Relaxed structures: amorphous SiO2/HfO2 with an oxide layer of 75% Ga and 25% Ho

Each slab has the added oxide between SiO2 below and HfO2 above. Learned potentials melted, quenched and relaxed it. DFT then relaxed only its middle, for up to 12 steps.

A slab (Ga6Hf24Ho2O108Si24), relaxed in r2SCAN:
164
Lattice="10.5 0 0 0 10.5 0 0 0 29" pbc="T T F"
O 0.076 7.246 5.297
O 2.615 6.814 5.473
O 7.717 6.801 5.826
O 3.907 4.44 5.877
O 1.752 9.341 5.939
O 5.443 2.107 5.963
O 6.523 4.466 6.014
Si 1.427 7.761 6.048
O 3.986 0.092 6.123
O 5.176 6.732 6.115
Si 9.23 7.217 6.226
Si 3.738 6.014 6.305
O 6.92 10.473 6.309
Si 5.208 3.607 6.44
O 9.103 8.836 6.412
Si 5.449 0.635 6.643
Si 6.545 5.991 6.582
Si 2.524 10.424 6.87
O 1.488 1.186 7.096
Si 8.323 10.082 7.079
O 9.348 0.839 7.281
O 10.342 3.313 7.31
O 9.539 5.99 7.27
O 1.266 7.563 7.665
Si 0.108 1.765 7.791
O 3.376 6.123 7.89
O 5.057 3.62 8.057
Si 10.142 4.735 8.091
O 6.45 5.825 8.233
O 5.37 0.556 8.262
O 2.964 9.984 8.389
O 7.96 9.428 8.506
O 1.083 5.178 8.701
Si 2.001 6.512 8.661
Si 5.653 4.68 9.12
Si 4.172 0.146 9.268
O 0.293 1.532 9.368
O 9.405 4.665 9.554
O 8.9 7.167 9.72
Si 8.137 8.58 9.863
O 3.567 1.429 10.021
O 6.749 3.922 10.043
O 2.345 7.294 9.991
O 4.564 5.14 10.256
O 4.592 9.578 10.35
O 6.723 8.136 10.453
Si 9.262 5.878 10.659
Si 0.386 1.597 10.961
O 8.895 9.51 10.951
O 1.586 2.554 11.349
Si 5.484 8.661 11.299
O 9.338 1.65 11.477
Si 3.128 1.973 11.481
Si 2.971 7.193 11.457
Si 7.059 4.119 11.609
O 8.3 5.144 11.744
O 10.343 6.546 11.708
O 4.583 7.387 11.68
O 4.084 3.179 11.822
O 0.556 0.145 11.923
Si 4.221 4.777 11.923
Si 9.367 0.08 12.02
O 2.765 5.657 11.971
O 7.12 2.722 12.313
O 2.338 8.319 12.341
O 5.878 4.997 12.445
O 3.124 0.831 12.593
O 5.975 9.53 12.553
Si 9.991 7.057 13.246
O 8.545 0.02 13.408
O 8.421 7.417 13.448
Hf 2.095 9.892 13.452
Ga 7.485 1.664 13.685
O 0.252 8.435 13.736
O 3.938 4.75 13.752
O 1.091 3.539 14.116
Si 5.557 9.977 14.072
O 10.477 5.843 14.239
O 5.913 1.023 14.28
O 4.038 9.431 14.343
Ga 5.607 5.024 14.422
Hf 2.088 5.197 14.474
Ga 8.169 8.834 14.55
O 8.641 2.613 14.723
Ga 9.98 3.938 14.734
O 6.446 9.076 15.091
O 2.219 7.328 15.287
O 1.643 10.142 15.356
O 5.333 6.509 15.462
O 6.398 4.08 15.726
Ga 0.655 8.588 15.685
Hf 4.011 7.959 15.878
O 9.303 9.05 15.932
O 2.421 4.749 16.279
Ga 7.837 3.138 16.403
O 9.37 4.318 16.418
O 7.979 1.605 17.448
O 3.88 9.199 17.386
Ho 5.869 5.512 17.538
O 0.838 8.91 17.548
O 3.691 1.415 17.674
O 3.986 6.768 17.706
Ho 9.409 10.402 17.68
O 0.65 1.155 17.791
O 7.756 6.692 17.774
O 0.586 6.181 17.98
Hf 2.37 10.473 17.958
O 7.367 4.058 18.216
Hf 2.564 5.254 18.181
Hf 9.234 5.319 18.207
O 4.378 4.231 18.46
O 2.038 3.633 19.186
O 9.271 8.902 19.205
O 5.958 9.033 19.219
Hf 7.712 2.418 19.341
Hf 3.989 2.454 19.256
O 9.572 3.671 19.319
Hf 0.643 7.795 19.303
Hf 4.21 8.047 19.335
Hf 0.568 2.325 19.422
Hf 7.514 7.852 19.428
O 2.39 9.058 19.512
O 9.288 1.151 19.816
O 5.862 1.715 19.763
O 2.383 6.524 19.829
O 5.824 6.519 19.781
O 2.332 1.159 19.85
O 9.345 6.473 19.896
O 0.6 2.429 21.497
O 4.09 2.429 21.496
O 7.596 2.424 21.494
O 0.603 7.676 21.477
O 4.086 7.677 21.479
O 7.596 7.671 21.475
O 0.598 5.147 21.689
O 4.098 5.148 21.689
O 7.597 5.142 21.68
O 0.601 10.401 21.679
O 4.096 10.401 21.679
O 7.598 10.397 21.673
Hf 2.348 1.02 21.977
Hf 5.848 1.014 21.972
Hf 9.349 1.014 21.972
Hf 2.347 6.264 21.968
Hf 5.848 6.259 21.963
Hf 9.348 6.258 21.963
Hf 0.598 3.677 23.084
Hf 4.098 3.678 23.083
Hf 7.598 3.675 23.08
Hf 0.6 8.924 23.064
Hf 4.096 8.926 23.065
Hf 7.598 8.923 23.059
O 5.848 2.379 23.449
O 2.346 7.632 23.443
O 5.846 7.63 23.43
O 9.349 7.627 23.431
O 2.347 2.382 23.459
O 9.348 2.377 23.452
O 2.348 4.827 23.502
O 5.851 4.824 23.502
O 9.344 4.822 23.501
O 2.348 10.074 23.496
O 5.85 10.07 23.491
O 9.347 10.067 23.489

A slab (Ga6Hf24Ho2O108Si24), relaxed in r2SCAN:
164
Lattice="10.5 0 0 0 10.5 0 0 0 29" pbc="T T F"
O 3.533 9.895 5.322
O 1.272 0.677 5.411
O 3.287 2.171 5.378
O 3.229 7.18 5.671
O 9.991 2.781 5.765
Si 2.821 0.724 5.925
O 2.45 4.68 5.888
O 9.232 0.253 6.114
O 5.011 3.895 6.065
Si 0.002 1.269 6.172
O 7.404 2.807 6.221
Si 3.462 3.5 6.285
Si 3.416 8.642 6.352
Si 2.376 6.126 6.583
Si 8.826 3.444 6.692
O 0.836 6.633 6.745
O 8.62 5.064 6.791
Si 6.089 3.212 7.069
O 1.993 8.897 7.148
O 7.237 9.408 7.239
O 4.726 8.61 7.285
Si 8.752 9.887 7.413
O 3.221 0.674 7.531
O 6.768 6.92 7.485
O 9.786 8.64 7.586
O 0.48 1.343 7.731
Si 0.744 7.982 7.675
O 5.498 1.942 7.891
O 3.233 3.182 7.884
Si 7.53 5.58 7.907
Si 6.188 8.374 7.903
O 6.457 4.384 8.12
O 3.021 6.167 8.097
O 9.069 2.975 8.234
Si 3.953 1.817 8.433
O 8.807 0.345 8.733
Si 9.789 1.639 8.792
O 1.147 7.658 9.207
O 8.34 5.782 9.374
Si 2.527 6.839 9.491
O 6.173 8.339 9.505
O 3.582 1.566 9.957
O 3.648 7.8 10.155
O 10.046 1.898 10.333
O 2.125 5.666 10.495
Si 5.037 8.486 10.64
O 4.932 10.062 10.848
Si 8.7 5.649 10.968
Si 3.977 0.784 11.339
O 9.024 4.088 11.395
O 9.893 6.653 11.519
Si 9.294 2.509 11.634
O 7.4 6.076 11.841
O 5.512 7.813 12.025
O 4.876 1.872 12.104
Si 2.319 5.565 12.084
O 2.794 0.119 12.197
O 7.953 1.709 12.175
O 3.877 5.249 12.269
O 1.228 4.56 12.647
O 10.331 1.935 12.746
O 1.804 7.021 12.805
Si 6.839 7.261 12.806
Si 0.077 7.238 12.9
Ga 6.324 1.834 13.088
O 0.137 8.859 13.14
O 7.838 8.41 13.242
Ga 1.119 2.987 13.435
Ho 8.891 10.319 13.506
Ga 4.905 5.089 13.674
Ho 2.415 9.234 13.756
O 2.775 2.584 13.939
O 6.642 0.328 14.115
O 5.849 3.499 14.116
O 6.238 6.392 14.113
O 10.071 6.412 14.177
O 4.369 8.331 14.699
O 3.761 0.337 14.967
O 0.074 3.269 15.011
Ga 5.387 9.86 15.044
O 3.863 5.773 15.076
O 9.803 0.703 15.223
Si 3.165 1.815 15.27
Ga 10.279 5.112 15.402
Ga 2.4 6.738 15.678
Si 5.761 3.306 15.778
O 1.823 8.439 15.836
Si 0.041 1.906 15.957
Hf 5.295 6.949 15.995
O 1.725 1.579 16.111
O 4.288 2.668 16.095
O 6.884 2.246 16.158
O 1.442 5.303 16.169
O 6.246 8.802 16.39
O 5.991 4.776 16.458
O 8.903 4.951 16.505
O 9.882 2.28 17.404
O 3.57 6.992 17.422
Hf 7.716 1.528 17.804
Hf 7.624 5.288 17.849
O 8.628 10.199 17.827
O 2.307 3.351 17.916
O 8.598 7.179 17.933
O 3.35 10.344 17.851
O 0.787 10.42 17.891
O 6.085 6.73 18.031
Hf 1.898 8.785 17.973
O 0.964 6.975 18.065
Hf 2.043 5.204 18.248
Hf 7.29 8.72 18.254
O 6.167 0.479 18.425
Hf 2.064 1.511 18.397
O 7.769 3.404 18.524
O 0.437 4.92 19.374
Hf 4.538 7.048 19.405
Hf 9.957 6.97 19.442
Hf 4.582 10.383 19.429
Hf 9.677 3.309 19.462
Hf 9.941 10.389 19.456
O 5.798 8.682 19.622
O 0.565 1.742 19.72
O 3.256 8.586 19.731
O 0.581 8.718 19.684
O 8.52 5.318 19.825
O 3.351 5.462 19.762
O 3.388 1.468 19.886
O 8.541 1.502 19.852
O 8.553 8.701 19.938
O 4.478 3.41 21.537
O 4.479 6.912 21.533
O 4.477 10.413 21.536
O 9.73 3.405 21.553
O 9.73 6.907 21.553
O 9.729 10.403 21.55
O 1.953 3.41 21.735
O 7.204 3.413 21.741
O 1.95 6.91 21.73
O 7.206 6.915 21.742
O 1.95 10.407 21.732
O 7.202 10.416 21.743
Hf 3.07 1.659 22.017
Hf 8.321 1.663 22.037
Hf 3.069 5.162 22.017
Hf 8.321 5.163 22.037
Hf 3.068 8.66 22.015
Hf 8.32 8.665 22.036
Hf 0.49 3.406 23.132
Hf 5.731 3.414 23.124
Hf 0.488 6.908 23.132
Hf 5.731 6.915 23.122
Hf 0.488 10.405 23.13
Hf 5.729 10.415 23.125
O 1.64 1.656 23.549
O 4.439 1.666 23.493
O 9.698 1.657 23.506
O 1.636 5.161 23.549
O 4.438 5.167 23.491
O 9.693 5.155 23.51
O 1.637 8.655 23.549
O 4.438 8.664 23.489
O 9.693 8.663 23.509
O 6.881 1.666 23.559
O 6.878 5.165 23.554
O 6.878 8.666 23.555

A slab (Ga6Hf24Ho2O108Si24), relaxed in r2SCAN:
164
Lattice="10.5 0 0 0 10.5 0 0 0 29" pbc="T T F"
O 6.418 1.572 5.347
O 4.098 6.416 5.348
O 6.151 4.342 5.373
O 1.29 6.825 5.393
O 8.534 3.008 5.52
O 9.166 7.465 5.493
O 7.341 9.453 5.654
O 0.769 2.7 5.919
Si 6.956 3.012 5.917
O 6.619 6.899 5.924
O 4.811 10.078 5.912
O 10.021 4.987 5.982
Si 5.498 5.743 5.981
Si 6.309 0.128 6.106
Si 10.364 6.546 6.123
Si 2.75 7.057 6.087
Si 7.791 7.989 6.207
Si 9.867 3.431 6.328
O 2.774 8.665 6.318
O 2.642 0.963 6.377
Si 3.431 10.082 6.741
Si 2.055 2.389 6.875
O 3.116 3.634 6.896
O 6.863 2.955 7.55
O 5.06 5.32 7.487
O 2.64 6.227 7.481
O 6.517 0.387 7.691
O 10.346 6.828 7.734
Si 3.524 4.917 7.84
O 8.091 8.083 7.815
O 9.66 3.035 7.902
O 3.594 10.123 8.347
O 1.585 2.335 8.434
Si 6.589 1.735 8.577
Si 9.029 7.041 8.654
O 8.13 5.674 8.828
Si 0.124 2.77 9.141
O 5.208 1.991 9.333
O 3.757 4.431 9.359
O 7.766 1.519 9.676
O 9.854 4.026 9.983
Si 3.362 9.877 9.96
O 6.706 4.108 10.136
Si 8.267 4.657 10.091
O 9.228 7.573 10.149
O 0.078 1.645 10.275
Si 5.078 4.47 10.37
O 4.207 8.543 10.361
O 1.821 9.737 10.472
O 5.085 6.008 10.784
O 3.787 0.663 10.883
Si 4.922 1.786 10.928
Si 7.727 0.972 11.228
O 4.611 3.302 11.443
Si 4.91 7.5 11.395
Ga 8.114 8.244 11.421
O 8.3 10.015 11.383
O 6.2 1.198 11.728
O 8.571 5.038 11.684
O 6.38 7.964 11.816
Si 10.322 1.91 11.856
O 8.722 1.925 12.118
Si 1.419 9.879 12.059
O 0.487 6.086 12.314
O 0.302 8.717 12.286
O 0.335 3.375 12.367
Si 10.037 4.776 12.412
O 0.672 0.756 12.559
O 3.975 7.23 12.713
O 8.781 7.379 13.074
Si 10.434 7.415 13.109
O 2.627 9.657 13.057
O 6.257 5.217 13.799
O 9.533 4.907 13.999
Ga 7.864 5.97 14.047
Ga 4.714 6.071 13.972
O 0.524 7.51 14.632
Ho 2.844 8.261 14.554
O 3.112 5.711 14.76
O 4.957 7.779 15.028
O 7.525 7.158 15.502
Ga 9.999 4.204 15.704
O 9.656 2.428 15.837
O 2.08 2.228 15.886
Si 6.24 8.08 15.901
O 1.58 9.847 15.916
O 8.231 4.759 15.99
O 5.429 2.326 16.117
O 6.578 9.625 16.111
Hf 0.552 1.059 16.384
Ga 2.435 5.638 16.435
O 9.617 9.956 16.508
Hf 0.451 8.327 16.61
Ho 7.293 2.932 16.761
O 2.283 7.426 16.763
Hf 3.704 2.585 16.87
O 0.719 4.937 16.953
Ga 7.933 10.072 17.199
Hf 7.807 6.08 17.421
O 6.017 7.357 17.402
O 3.559 4.54 17.476
O 9.252 7.478 17.566
O 8.063 1.257 17.874
O 6.448 4.598 18.032
O 0.501 1.336 18.381
O 3.448 1.444 18.44
O 8.979 4.716 18.564
O 0.702 8.568 18.659
O 7.522 9.252 18.881
O 4.229 8.963 19.142
Hf 0.371 4.862 19.233
Hf 5.941 8.022 19.259
Hf 3.652 4.849 19.528
O 2.144 6.25 19.485
Hf 9.3 8.23 19.506
Hf 9.082 1.501 19.589
O 2.079 3.602 19.637
O 7.536 6.687 19.551
Hf 2.037 1.483 19.739
Hf 2.439 8.361 19.698
Hf 7.024 4.53 19.947
O 7.572 2.732 19.973
O 4.934 6.431 20.133
O 10.244 3.059 20.179
O 5.047 3.541 20.155
O 10.165 6.528 20.197
O 9.683 10.143 20.186
O 2.002 10.137 20.37
O 3.462 1.349 21.759
O 8.712 1.349 21.762
O 8.712 4.85 21.761
O 3.462 4.851 21.759
O 3.463 8.349 21.758
O 8.713 8.347 21.76
O 0.74 1.346 21.961
O 5.991 1.348 21.957
O 0.74 4.846 21.959
O 5.991 4.847 21.956
O 0.741 8.346 21.958
O 5.99 8.348 21.955
Hf 4.879 3.099 22.242
Hf 10.128 3.095 22.247
Hf 4.878 6.598 22.241
Hf 10.128 6.595 22.246
Hf 4.88 10.099 22.243
Hf 10.129 10.094 22.246
Hf 2.216 1.345 23.346
Hf 7.465 1.347 23.346
Hf 2.216 4.845 23.346
Hf 7.465 4.847 23.346
Hf 2.217 8.344 23.345
Hf 7.464 8.347 23.345
O 3.511 3.098 23.714
O 8.761 3.099 23.72
O 3.512 6.598 23.717
O 8.761 6.598 23.721
O 3.513 10.097 23.715
O 8.761 10.096 23.718
O 1.07 3.096 23.774
O 6.32 3.099 23.77
O 1.072 6.595 23.771
O 6.32 6.598 23.768
O 1.071 10.095 23.771
O 6.32 10.098 23.768

A slab (Ga6Hf24Ho2O108Si24), relaxed in r2SCAN:
164
Lattice="10.5 0 0 0 10.5 0 0 0 29" pbc="T T F"
O 2.559 4.74 5.385
O 4.433 6.752 5.398
O 5.259 4.156 5.454
O 10.474 4.151 5.721
Si 4.066 5.213 5.832
O 2.59 8.597 5.831
O 5.955 1.586 5.939
O 5.133 9.379 5.894
O 7.864 3.404 6.132
O 10.284 9.016 6.109
Si 4.122 8.143 6.237
Si 6.244 3.152 6.319
Si 1.242 4.993 6.336
O 0.971 6.608 6.367
O 7.634 10.082 6.396
Si 1.165 8.214 6.539
Si 6.064 0.06 6.553
Si 9.262 3.897 6.796
Si 8.955 9.348 7.035
O 3.843 5.244 7.431
O 9.126 5.378 7.438
O 8.441 7.936 7.609
O 4.256 7.725 7.836
O 5.896 3.523 7.864
O 1.379 4.453 7.888
O 9.848 2.943 8.011
O 5.434 0.229 8.052
O 1.408 8.662 8.072
O 6.817 6.023 8.212
O 9.446 10.3 8.249
Si 8.358 6.497 8.288
Si 3.867 6.323 8.625
Si 6.134 4.733 8.926
Si 0.545 3.571 8.985
O 2.689 6.858 9.565
Si 1.679 8.165 9.592
Si 5.888 0.373 9.677
O 4.799 5.419 9.687
O 7.513 0.638 9.753
O 7.365 4.156 9.821
O 8.725 6.385 9.847
Si 8.95 10.426 9.778
O 1.636 2.765 9.871
O 10.098 4.268 10.12
O 5.313 1.786 10.326
O 2.019 9.572 10.342
O 0.453 7.539 10.425
O 10.219 0.676 10.474
Si 8.658 4.889 10.503
O 8.807 8.977 10.507
O 5.443 9.591 10.526
O 6.194 6.862 11.299
Si 0.968 10.44 11.258
Si 1.966 2.623 11.479
Si 5.102 5.734 11.506
Si 9.897 8.235 11.463
Si 5.089 2.68 11.661
O 5.637 4.228 11.665
O 3.5 2.946 11.784
O 1.788 1.092 11.985
Ga 6.107 8.596 11.969
O 8.362 4.936 12.078
O 3.759 6.053 12.253
O 0.239 9.395 12.256
O 1.017 3.552 12.369
O 9.454 7.212 12.594
O 7.358 9.521 12.793
O 5.826 2.103 12.978
Si 8.823 5.903 13.299
O 9.284 2.369 13.382
Si 10.454 3.405 13.602
O 5.327 7.803 13.686
O 10.096 5.041 13.932
Ho 7.85 0.728 13.966
Ga 3.902 6.579 14.045
Ga 5.723 3.096 14.533
O 7.87 6.347 14.479
O 2.688 7.777 14.747
O 5.965 0.065 14.775
O 0.792 3.107 14.966
O 5.648 4.875 14.952
O 2.972 5.231 14.972
Ho 1.053 6.429 15.24
Hf 6.32 8.602 15.212
O 2.81 0.387 15.31
O 8.302 9.335 15.301
Ga 2.217 2.078 15.477
O 7.127 2.384 15.479
O 4.101 2.573 15.489
O 0.49 8.654 15.545
Ga 4.668 0.593 15.914
Ga 7.163 5.525 16.076
Si 9.577 9.015 16.292
Hf 2.515 9.086 16.315
O 4.567 9.159 16.262
Hf 4.113 4.557 16.619
O 6.463 7.162 16.715
O 8.529 4.467 16.779
O 1.013 5.362 17.02
O 1.449 2.233 17.122
O 9.266 7.663 17.163
O 9.756 10.351 17.155
Hf 10.414 3.654 17.295
O 4.032 6.324 17.291
O 5.65 1.196 17.407
Hf 7.169 2.71 17.466
O 6.007 4.343 17.462
O 9.074 2.222 17.835
O 1.986 7.793 17.803
O 2.34 10.358 18.141
O 3.194 3.896 18.308
Hf 5.397 7.049 18.642
Hf 1.984 5.633 18.865
O 4.942 8.902 18.891
Hf 9.206 0.465 18.998
Hf 2.17 2.094 18.974
O 7.785 9.44 18.989
O 0.776 3.881 19.056
Hf 8.976 7.768 19.114
Hf 5.656 0.188 19.188
Hf 1.825 8.935 19.42
O 7.286 1.474 19.477
O 7.268 6.774 19.535
O 10.427 9.256 19.458
O 3.965 1.339 19.645
O 0.409 6.763 19.631
O 0.436 1.352 19.678
O 3.631 6.681 19.689
O 2.084 0.041 21.27
O 5.582 0.042 21.27
O 9.086 0.041 21.271
O 2.083 5.292 21.269
O 5.584 5.292 21.269
O 9.085 5.292 21.267
O 2.084 2.567 21.462
O 5.584 2.567 21.465
O 9.081 2.567 21.462
O 2.083 7.819 21.46
O 5.584 7.818 21.464
O 9.083 7.818 21.462
Hf 0.332 1.452 21.752
Hf 3.833 1.452 21.753
Hf 7.332 1.453 21.753
Hf 0.333 6.702 21.751
Hf 3.833 6.703 21.751
Hf 7.333 6.703 21.751
Hf 2.084 4.038 22.852
Hf 5.584 4.039 22.852
Hf 9.083 4.039 22.852
Hf 2.084 9.288 22.853
Hf 5.584 9.289 22.854
Hf 9.085 9.288 22.854
O 0.334 0.083 23.227
O 3.833 0.082 23.228
O 7.333 0.081 23.227
O 0.332 5.333 23.225
O 3.832 5.332 23.225
O 7.335 5.332 23.225
O 0.333 2.891 23.275
O 3.833 2.891 23.278
O 7.333 2.89 23.28
O 0.334 8.14 23.276
O 3.833 8.14 23.277
O 7.334 8.14 23.279

A slab (Ga6Hf24Ho2O108Si24), relaxed in r2SCAN:
164
Lattice="10.5 0 0 0 10.5 0 0 0 29" pbc="T T F"
O 8.712 0.802 5.392
O 0.924 1.578 5.506
O 3.072 6.178 5.547
O 3.571 0.845 5.559
O 9.361 3.34 5.634
O 2.744 3.464 5.647
O 8.337 8.736 5.833
O 6.132 10.405 5.79
Si 9.87 1.815 5.971
O 0.664 5.128 5.955
O 8.807 6.131 6.043
O 4.128 8.732 6.017
Si 2.43 1.911 6.075
Si 7.721 10.218 6.135
Si 2.249 4.91 6.196
Si 4.583 10.281 6.316
Si 9.651 4.77 6.377
Si 3.612 7.319 6.604
Si 8.448 7.494 6.873
O 4.711 6.505 7.482
O 9.931 1.533 7.575
O 7.008 7.413 7.567
O 2.352 7.602 7.613
O 2.51 1.845 7.703
O 7.852 10.403 7.748
O 2.392 4.998 7.821
O 4.439 0.126 7.919
O 9.295 4.494 7.95
O 7.606 2.42 8.244
O 9.434 7.773 8.151
O 6.715 4.896 8.332
Si 6.062 6.389 8.342
Si 8.604 1.15 8.428
Si 3.667 1.329 8.721
Si 7.96 3.932 8.702
Si 2.115 6.365 8.652
O 4.771 2.489 9.097
O 0.751 6.666 9.445
Si 9.786 7.309 9.636
O 8.983 0.771 9.905
O 3.135 6.543 9.906
O 5.963 6.812 9.933
O 3.473 0.537 10.166
O 2.829 3.662 10.35
O 8.232 3.806 10.301
O 8.984 6.166 10.417
Si 4.388 3.259 10.509
O 9.509 8.619 10.515
O 0.299 4.153 10.592
O 5.243 4.547 10.894
Si 9.572 10.176 10.899
O 0.697 10.408 10.931
Si 9.348 4.714 11.07
Si 5.578 6.066 11.329
Si 1.669 4.018 11.432
Si 2.805 6.792 11.474
Si 4.144 0.651 11.68
O 4.554 2.219 11.759
O 2.022 8.186 11.86
O 2.022 5.506 12.078
O 4.322 6.832 12.084
Si 1.529 9.724 12.099
O 8.809 10.43 12.263
O 5.361 10.368 12.424
O 2.824 0.114 12.536
O 1.639 2.818 12.477
O 6.691 5.97 12.507
O 9.354 4.784 12.653
O 0.666 9.957 13.511
Ga 9.337 0.568 13.836
Si 6.943 5.758 14.101
O 9.948 2.237 14.205
Ga 1.403 2.645 14.231
Ga 9.467 4.134 14.338
Hf 6.034 10.337 14.356
O 3.522 3.1 14.601
O 7.865 7.037 14.577
O 7.629 4.417 14.712
Ga 2.098 10.162 14.678
O 7.904 0.081 14.803
O 5.455 5.808 14.867
O 3.905 10.406 14.941
O 0.838 4.176 14.969
O 1.72 1.287 15.549
O 5.789 1.593 15.524
Ga 4.336 4.453 15.467
O 1.979 8.546 15.512
O 5.858 8.739 15.522
Ga 3.862 1.624 15.62
O 9.851 5.747 15.68
Si 8.9 7.053 15.825
Ho 3.998 7.594 15.766
O 2.982 5.627 15.935
O 9.652 8.411 16.22
Hf 1.156 5.163 16.671
O 5.245 3.844 17.147
O 7.984 6.728 17.207
O 3.324 2.232 17.307
Hf 1.018 8.69 17.277
O 10.477 0.052 17.45
Hf 6.367 1.798 17.436
O 5.176 0.066 17.534
O 5.356 6.829 17.549
O 0.439 3.455 17.605
Ho 6.533 8.849 17.648
O 0.441 6.773 17.715
Hf 1.349 1.547 17.81
O 7.763 3.306 17.844
O 2.889 7.788 17.766
Hf 6.679 5.187 17.872
O 7.697 0.453 18
O 2.332 10.222 18.023
O 2.8 5.09 18.614
Hf 3.947 0.148 19.046
Hf 3.837 3.432 18.96
Hf 9.427 3.632 19.04
Hf 3.956 6.784 19.007
Hf 9.349 6.942 19.02
Hf 9.265 10.305 19.024
O 8.12 8.592 19.128
O 8.066 5.313 19.3
O 10.245 1.716 19.442
O 5.325 1.874 19.356
O 0.135 8.71 19.43
O 2.556 1.866 19.507
O 5.321 5.099 19.477
O 4.982 8.759 19.469
O 0.018 5.21 19.588
O 4.093 3.468 21.138
O 9.347 3.486 21.137
O 4.098 6.957 21.144
O 9.35 6.986 21.136
O 4.092 10.481 21.147
O 9.344 10.475 21.145
O 1.369 3.479 21.339
O 6.621 3.477 21.325
O 1.377 6.98 21.336
O 6.623 6.974 21.327
O 6.616 10.478 21.341
O 1.37 10.477 21.352
Hf 0.258 1.729 21.63
Hf 5.5 1.729 21.628
Hf 0.257 5.232 21.623
Hf 5.502 5.224 21.622
Hf 0.257 8.727 21.635
Hf 5.509 8.723 21.625
Hf 2.841 3.475 22.726
Hf 8.086 3.482 22.718
Hf 2.841 6.971 22.729
Hf 8.091 6.977 22.718
Hf 2.842 10.475 22.735
Hf 8.089 10.479 22.726
O 4.131 1.728 23.104
O 9.377 1.736 23.092
O 4.131 5.215 23.098
O 6.936 5.228 23.147
O 9.378 5.236 23.088
O 4.133 8.719 23.092
O 6.942 8.725 23.149
O 9.381 8.728 23.101
O 1.69 1.73 23.16
O 6.939 1.734 23.151
O 1.688 5.23 23.156
O 1.692 8.722 23.165

A slab (Ga6Hf24Ho2O108Si24), relaxed in r2SCAN:
164
Lattice="10.5 0 0 0 10.5 0 0 0 29" pbc="T T F"
O 4.519 5.859 5.296
O 6.736 7.377 5.435
O 4.384 8.617 5.398
O 4.951 3.143 5.631
O 5.227 0.574 5.833
O 8.844 5.83 5.774
Si 5.155 7.275 5.819
O 8.979 3.137 5.973
O 2.621 10.382 6.085
O 0.638 4.596 6.23
Si 4.517 4.554 6.287
Si 4.161 9.939 6.305
Si 8.043 7.101 6.37
O 9.036 8.365 6.432
O 8.569 0.456 6.479
O 1.422 2.11 6.54
Si 9.541 4.578 6.489
Si 5.426 1.963 6.648
Si 8.461 1.982 6.994
O 3.075 4.313 6.981
Si 1.598 0.597 7.121
Si 1.624 3.633 7.095
O 6.899 2.22 7.213
Si 9.264 9.726 7.269
O 0.322 10.137 7.313
O 5.689 4.797 7.394
O 5.017 7.252 7.446
O 7.51 6.721 7.868
O 4.37 9.854 7.944
O 4.508 1.939 8.002
O 9.303 4.631 8.123
Si 6.006 6.187 8.167
O 9.339 2.092 8.376
O 2.257 0.732 8.599
O 1.1 3.578 8.648
O 8.564 9.489 8.736
Si 3.866 0.668 8.785
Si 10.008 3.449 9.008
O 5.599 6.195 9.702
Si 8.945 8.912 10.217
O 4.218 0.759 10.349
O 10.327 8.015 10.288
O 9.874 3.571 10.604
O 1.304 5.746 10.676
O 7.538 2.596 10.949
O 7.751 8.015 10.853
O 2.384 3.236 10.959
O 9.088 10.233 11.126
Si 5.124 6.396 11.232
Si 0.18 6.767 11.303
Si 2.378 4.778 11.432
O 3.882 5.372 11.435
O 1.073 0.406 11.607
Ho 6.081 1.324 11.628
Hf 2.723 1.449 11.615
O 9.22 6.08 11.601
O 4.595 7.871 11.674
Si 8.838 3.025 11.751
O 6.473 6.066 12.083
Si 7.878 6.9 12.061
Si 10.091 0.294 12.277
O 6.16 9.917 12.382
O 9.582 1.816 12.556
O 4.396 2.194 12.649
O 0.773 7.224 12.728
Si 4.938 9.001 12.807
O 3.545 10.041 12.876
O 8.416 3.997 13.008
O 1.874 4.652 13.004
O 8.06 7.522 13.547
O 9.985 9.93 13.621
O 2.084 1.597 13.748
O 6.741 2.294 14.107
Ga 1.2 6.123 14.147
Si 2.894 0.215 14.227
O 5.162 8.389 14.271
Ga 4.951 2.442 14.399
Ga 2.078 3.381 14.352
Ga 9.362 8.449 14.433
Si 7.845 3.501 14.455
O 2.023 9.699 15.032
O 4.155 0.791 15.123
O 3.752 3.594 15.128
O 2.692 6.572 15.196
O 6.9 4.577 15.255
O 0.097 7.312 15.257
O 9.094 3.268 15.426
O 1.024 4.524 15.371
Ga 6.455 8.257 15.541
O 8.221 8.902 15.936
Hf 1.763 8.095 16.167
O 6.215 6.721 16.524
Si 6.852 5.258 16.736
Ga 4.335 0.118 16.85
Ho 3.209 4.934 16.802
O 5.557 9.232 16.883
Hf 10.14 4.011 16.969
O 8.381 5.278 17.421
O 1.698 3.395 17.512
O 0.322 8.888 17.473
O 3.024 9.338 17.464
O 5.736 4.441 17.668
O 2.396 6.817 17.704
O 4.874 1.554 17.75
O 9.506 2.465 17.892
Hf 8.784 9.366 17.914
Hf 4.593 8.267 18.475
O 7.607 0.34 18.637
O 0.148 5.318 18.792
O 2.172 0.782 18.936
O 8.123 7.884 18.961
O 5.094 6.531 19.14
Hf 1.428 9.503 19.087
Hf 2.156 2.684 19.312
O 3.12 4.742 19.277
O 10.043 10.336 19.338
Hf 5.702 1.134 19.478
Hf 8.911 6.162 19.466
O 5.173 9.76 19.535
Hf 9.046 1.597 19.553
Hf 1.851 6.31 19.557
Hf 5.444 4.724 19.677
O 2.993 8.109 19.842
O 7.341 5.162 19.995
O 7.201 2.449 20.106
O 4.157 2.621 20.091
O 0.328 7.689 20.059
O 0.319 2.623 20.158
O 2.03 1.236 21.737
O 5.523 1.234 21.738
O 9.017 1.234 21.739
O 2.027 6.493 21.712
O 5.52 6.488 21.716
O 9.019 6.489 21.713
O 2.027 3.763 21.922
O 5.522 3.761 21.932
O 9.023 3.76 21.927
O 2.029 9.02 21.91
O 5.532 9.018 21.913
O 9.027 9.018 21.911
Hf 0.275 2.648 22.219
Hf 3.774 2.645 22.224
Hf 7.272 2.647 22.225
Hf 0.278 7.903 22.19
Hf 3.779 7.9 22.192
Hf 7.277 7.899 22.194
Hf 2.026 5.241 23.301
Hf 5.523 5.241 23.308
Hf 9.024 5.241 23.303
Hf 2.03 10.479 23.314
Hf 5.53 10.479 23.317
Hf 9.027 10.478 23.316
O 0.277 1.274 23.689
O 3.776 1.273 23.698
O 7.272 1.275 23.7
O 0.277 4.093 23.737
O 3.771 4.091 23.744
O 7.275 4.093 23.743
O 0.274 6.533 23.662
O 3.772 6.533 23.669
O 7.272 6.533 23.671
O 0.279 9.331 23.728
O 3.78 9.329 23.728
O 7.281 9.33 23.733
